Relaxed structures from a DFT study of these cases:
- cleavage on the (10-10) plane of C (P63/mmc); graphitic structure
- the (10-10) surface of C (P63/mmc); graphitic structure, a cut that shares one atomic plane's atoms between the two sides

They can include metastable forms, forms that only their symmetry keeps from distorting, and reference structures, such as a clean host or a free molecule. Many lattices were held, and may come from another functional. Learned potentials proposed many of the starting structures, and made any amorphous part.

A slab (32 C atoms), relaxed in r2SCAN+rVV10 with the first 10 atoms held:
32
Lattice="2.4551 0 0 0 6.6669 0 0 0 29.5" pbc="T T F"
C 0 1.667 12.628
C 0 5 12.628
C 1.228 5 13.337
C 0 1.667 14.046
C 1.228 1.667 14.755
C 1.228 5 14.755
C 0 5 15.463
C 1.228 1.667 16.172
C 0 1.667 16.881
C 0 5 16.881
C 1.228 5 6.305
C 0 5 6.913
C 1.228 1.667 7.695
C 0 1.667 8.331
C 0 5 8.38
C 1.228 5 9.075
C 0 1.667 9.796
C 1.228 1.667 10.494
C 1.228 5 10.502
C 0 5 11.207
C 1.228 1.667 11.922
C 1.228 5 17.587
C 0 1.667 18.303
C 1.228 1.667 19.007
C 1.228 5 19.015
C 0 5 19.713
C 1.228 1.667 20.435
C 0 1.667 21.129
C 0 5 21.178
C 1.228 5 21.814
C 0 1.667 22.596
C 1.228 1.667 23.205

A slab (32 C atoms), relaxed in r2SCAN+rVV10 with the first 10 atoms held:
32
Lattice="2.4551 0 0 0 6.6669 0 0 0 29.5" pbc="T T F"
C 0 1.669 12.628
C 0 5.002 12.628
C 1.227 5.002 13.337
C 0 1.669 14.046
C 1.227 1.669 14.754
C 1.227 5.002 14.754
C 0 5.002 15.463
C 1.227 1.669 16.172
C 0 1.669 16.881
C 0 5.002 16.881
C 1.227 3.38 7.174
C 0 4.092 7.322
C 1.227 2.1 7.798
C 0 1.705 8.401
C 0 5.014 8.406
C 1.227 5.209 9.097
C 0 1.478 9.798
C 1.227 1.504 10.511
C 1.227 5.21 10.51
C 0 5.133 11.22
C 1.227 1.615 11.919
C 1.227 5.056 17.59
C 0 1.538 18.289
C 1.227 1.461 18.998
C 1.227 5.167 18.998
C 0 5.193 19.711
C 1.227 1.461 20.412
C 0 1.656 21.103
C 0 4.966 21.108
C 1.227 4.571 21.711
C 0 2.579 22.187
C 1.227 3.291 22.335
